Relaxed surfaces of Be4MgZn3Te8 (P-4)

Miller indices refer to the conventional cell with roughly a = 5.9 Å, c = 11.7 Å. A slab's termination, or an adsorbate's site, needn't be the most stable one. Unless it was free, the lattice is the bulk crystal's, which may come from another functional.

A (102) slab (12 Be, 3 Mg, 24 Te and 9 Zn atoms), relaxed in r2SCAN with the first 16 atoms held:
48
Lattice="5.9559 0 0 0 16.718 0 0 0 25.0525" pbc="T T F"
Te 1.449 12.628 11.339
Be 2.978 1.994 11.44
Zn 2.978 6.15 11.417
Te 1.286 8.194 11.427
Mg 2.978 10.353 11.44
Te 1.648 16.641 11.449
Te 1.496 3.956 11.538
Be 2.978 14.561 11.469
Te 4.459 2.061 13.404
Be 0 4.023 13.501
Te 4.67 6.129 13.46
Be 0 8.231 13.53
Te 4.307 14.508 13.549
Zn 0 16.59 13.53
Zn 0 12.433 13.553
Te 4.507 10.216 13.713
Te 1.335 0.264 6.997
Te 1.552 4.172 7.138
Te 1.182 12.402 7.1
Te 1.367 8.123 7.249
Mg 2.565 14.659 7.646
Be 2.551 2.133 7.799
Be 2.592 6.182 7.835
Zn 2.573 10.337 7.772
Zn 0.034 4.106 9.303
Te 4.48 6.287 9.257
Be 0.009 8.259 9.285
Te 4.687 10.373 9.276
Be 0.046 12.481 9.271
Zn 0.061 16.681 9.294
Te 4.329 2.031 9.392
Te 4.538 14.473 9.508
Te 1.521 8.352 15.497
Zn 3.02 1.903 15.649
Te 1.328 3.944 15.567
Te 1.671 12.403 15.623
Be 3.015 10.32 15.706
Be 2.985 14.486 15.665
Te 1.498 16.456 15.694
Mg 3.089 6.076 15.772
Be 5.557 16.581 17.127
Be 5.58 3.927 17.217
Zn 5.566 8.16 17.241
Zn 5.537 12.398 17.167
Te 4.334 14.62 17.707
Te 4.513 1.891 17.831
Te 4.21 10.281 17.845
Te 4.602 5.913 18.098

A (102) slab (12 Be, 3 Mg, 24 Te and 9 Zn atoms), relaxed in r2SCAN with the first 16 atoms held:
48
Lattice="5.9559 0 0 0 16.718 0 0 0 24.9913" pbc="T T F"
Te 4.459 14.536 11.339
Te 4.67 1.885 11.395
Be 0 16.497 11.436
Be 0 3.987 11.465
Zn 0 8.189 11.488
Te 4.307 10.265 11.484
Zn 0 12.346 11.465
Te 4.507 5.973 11.648
Te 1.449 4.14 13.453
Zn 2.978 14.381 13.531
Te 1.286 16.424 13.541
Mg 2.978 1.865 13.554
Be 2.978 6.073 13.583
Te 1.648 8.154 13.563
Be 2.978 10.224 13.554
Te 1.496 12.187 13.652
Te 4.419 2.111 7.031
Te 4.716 6.141 6.994
Te 4.216 14.477 7.184
Te 4.302 10.15 7.295
Be 5.593 4.061 7.767
Be 5.588 8.209 7.814
Zn 5.531 12.352 7.843
Zn 5.526 16.62 7.796
Mg 3.087 6.122 9.241
Zn 3.037 1.908 9.278
Te 1.469 8.364 9.307
Be 3.008 14.453 9.313
Te 1.353 3.972 9.409
Be 2.983 10.308 9.361
Te 1.659 12.383 9.389
Te 1.538 16.436 9.484
Te 4.488 10.287 15.506
Te 4.345 6.026 15.624
Te 4.677 14.36 15.603
Zn 0.04 3.95 15.721
Zn 0.052 8.106 15.71
Be 0.034 12.262 15.682
Be 0.024 16.457 15.706
Te 4.525 1.744 15.818
Be 2.595 1.889 17.197
Be 2.58 5.965 17.206
Zn 2.538 10.086 17.205
Mg 2.563 14.334 17.316
Te 1.322 16.689 17.778
Te 1.576 3.93 17.873
Te 1.11 12.118 17.876
Te 1.428 7.895 17.96

A (110) slab (12 Be, 3 Mg, 24 Te and 9 Zn atoms), relaxed in r2SCAN with the first 16 atoms held:
48
Lattice="8.4229 0 0 0 11.7304 0 0 0 25.1358" pbc="T T F"
Te 6.199 4.418 11.379
Te 1.934 10.206 11.371
Be 0 0 11.487
Mg 4.211 0 11.487
Zn 0 5.865 11.487
Be 4.211 5.865 11.487
Te 2.224 4.418 11.594
Te 6.489 10.206 11.602
Te 0.115 1.524 13.42
Te 4.319 7.312 13.474
Be 2.106 2.973 13.592
Zn 6.317 2.965 13.592
Zn 2.106 8.765 13.592
Be 6.317 8.757 13.592
Te 8.315 7.312 13.71
Te 4.096 1.524 13.764
Te 1.992 4.355 7.046
Te 6.139 10.09 6.992
Te 2.317 10.026 7.24
Te 6.455 4.292 7.268
Mg 0.002 11.344 7.67
Be 0.039 5.469 7.814
Zn 4.203 5.461 7.807
Be 4.258 11.282 7.767
Te 4.309 1.511 9.151
Zn 2.101 3.012 9.323
Be 6.316 2.977 9.337
Te 0.096 7.335 9.281
Be 2.104 8.779 9.335
Zn 6.315 8.836 9.307
Te 8.317 1.548 9.563
Te 4.117 7.36 9.559
Te 2.005 4.447 15.546
Te 6.171 10.267 15.533
Be 0.005 5.88 15.74
Zn 4.208 5.917 15.749
Be 4.213 0.02 15.756
Mg 8.411 0.119 15.847
Te 6.418 4.429 15.798
Te 2.25 10.251 15.802
Zn 2.113 2.57 17.331
Be 6.355 2.582 17.313
Be 2.169 8.366 17.256
Zn 6.298 8.356 17.273
Te 4.353 1.349 17.823
Te 0.139 7.205 17.799
Te 4.105 7.23 18.04
Te 8.314 1.574 18.212

A (100) slab (8 Be, 2 Mg, 16 Te and 6 Zn atoms), relaxed in r2SCAN with the first 12 atoms held:
32
Lattice="5.9559 0 0 0 11.7304 0 0 0 26.2318" pbc="T T F"
Te 4.459 7.312 11.467
Te 1.648 4.418 11.619
Te 1.286 10.206 11.667
Te 4.507 1.524 11.83
Be 0 0 13.116
Be 2.978 2.973 13.116
Zn 0 5.865 13.116
Zn 2.978 8.765 13.116
Te 1.449 1.524 14.402
Te 4.307 4.418 14.612
Te 4.67 10.206 14.565
Te 1.496 7.312 14.764
Te 1.303 1.468 8.326
Zn 3.099 8.668 8.387
Be 2.842 3.06 8.487
Te 4.89 10.3 8.487
Te 4.445 4.605 8.599
Te 1.289 7.094 8.769
Mg 3 11.726 10.049
Zn 5.944 2.977 10.133
Be 2.961 5.87 10.149
Be 0.001 8.75 10.136
Zn 0.031 2.979 16.103
Be 2.976 5.869 16.092
Be 5.935 8.748 16.083
Mg 2.974 11.728 16.176
Te 4.24 7.525 17.462
Te 1.84 4.272 17.63
Te 1.395 9.979 17.742
Zn 0.062 5.911 17.813
Be 5.901 11.663 17.804
Te 4.486 1.64 17.908

A (103) slab (32 Be, 8 Mg, 64 Te and 24 Zn atoms), relaxed in r2SCAN with the first 44 atoms held:
128
Lattice="11.9118 0 0 0 21.3742 0 0 0 27.3946" pbc="T T F"
Te 4.67 9.369 11.584
Te 10.626 9.369 11.584
Te 1.648 20.071 11.667
Te 7.604 20.071 11.667
Be 2.978 0.729 12.063
Be 8.934 0.729 12.063
Be 0 11.417 12.063
Be 5.956 11.417 12.063
Te 1.496 2.635 12.543
Te 7.452 2.635 12.543
Te 4.507 13.328 12.631
Te 10.463 13.328 12.631
Zn 2.978 4.811 12.853
Zn 8.934 4.811 12.853
Zn 0 15.533 12.907
Zn 5.956 15.533 12.907
Te 1.286 6.812 13.262
Te 7.242 6.812 13.262
Te 4.307 17.569 13.309
Te 10.263 17.569 13.309
Mg 2.978 8.927 13.697
Mg 8.934 8.927 13.697
Zn 0 19.614 13.697
Zn 5.956 19.614 13.697
Te 4.459 0.412 14.002
Te 10.415 0.412 14.002
Te 1.449 11.178 14.043
Te 7.405 11.178 14.043
Be 0 2.317 14.481
Be 5.956 2.317 14.481
Be 2.978 13.048 14.548
Be 8.934 13.048 14.548
Te 4.67 4.39 14.853
Te 10.626 4.39 14.853
Te 1.648 15.092 14.935
Te 7.604 15.092 14.935
Be 0 6.438 15.332
Be 5.956 6.438 15.332
Be 2.978 17.125 15.332
Be 8.934 17.125 15.332
Te 1.496 19.03 15.811
Te 7.452 19.03 15.811
Te 4.507 8.349 15.9
Te 10.463 8.349 15.9
Te 10.325 10.556 7.228
Te 7.054 21.068 7.334
Te 4.301 10.551 7.361
Te 1.532 21.233 7.375
Mg 4.204 20.742 7.726
Zn 5.967 8.9 8.088
Te 4.684 14.44 8.106
Te 10.671 14.485 8.099
Te 7.413 3.646 8.173
Te 1.489 3.765 8.299
Be 11.438 12.232 8.374
Be 8.273 1.447 8.465
Be 5.569 12.275 8.483
Be 2.454 1.658 8.59
Te 1.389 7.604 9.121
Be 8.605 5.354 9.233
Te 4.383 18.27 9.243
Te 10.332 18.339 9.151
Be 5.676 16.237 9.278
Be 11.559 16.32 9.296
Be 2.567 5.584 9.362
Te 7.629 7.586 9.392
Zn 9.263 9.892 9.395
Zn 0.084 20.344 9.5
Zn 2.876 9.699 9.579
Zn 6.181 20.198 9.596
Te 10.203 1.074 9.941
Te 1.295 11.809 10.015
Te 7.297 11.764 10.036
Te 4.327 1.169 10.074
Mg 3.043 13.927 10.311
Mg 9.053 13.922 10.255
Zn 11.866 3.127 10.366
Zn 6.001 3.223 10.383
Te 4.499 5.387 10.741
Te 10.429 5.354 10.74
Te 7.472 16.147 10.807
Te 1.487 16.159 10.811
Be 0.062 7.352 11.153
Be 9.021 18.089 11.206
Be 5.956 7.318 11.265
Be 2.969 18.069 11.284
Zn 11.89 10.541 16.112
Zn 8.896 21.185 16.081
Zn 3.109 21.114 16.232
Zn 6.05 10.477 16.258
Te 1.389 1.829 16.47
Te 7.276 1.847 16.49
Te 4.338 12.599 16.552
Te 10.303 12.611 16.562
Zn 0.065 14.639 17.03
Zn 5.934 14.695 17.027
Mg 3.108 3.909 17.142
Mg 9.004 3.93 17.102
Te 1.499 6.2 17.265
Te 7.414 6.188 17.331
Te 10.427 16.817 17.252
Te 4.437 16.882 17.366
Be 8.881 8.136 17.831
Be 0.109 18.922 17.753
Be 3.164 8.007 17.929
Be 6.052 18.855 17.863
Be 5.585 1.491 18.139
Be 11.636 1.62 18.121
Te 1.785 10.192 18.108
Be 8.51 12.195 18.074
Te 10.53 20.88 18.129
Be 2.611 12.475 18.169
Te 7.531 10.09 18.381
Te 4.574 20.742 18.374
Zn 8.356 16.181 18.832
Zn 11.537 5.604 18.941
Zn 2.343 16.476 18.944
Zn 5.406 5.709 19.034
Te 7.305 13.909 19.169
Te 1.361 14.096 19.28
Te 4.599 3.25 19.366
Te 10.535 3.281 19.366
Zn 0.019 9.013 19.399
Mg 10.056 18.607 19.672
Te 0.985 18.445 19.943
Te 10.079 7.516 19.997
Te 4.089 7.606 20.024
Te 7.336 18.242 19.952
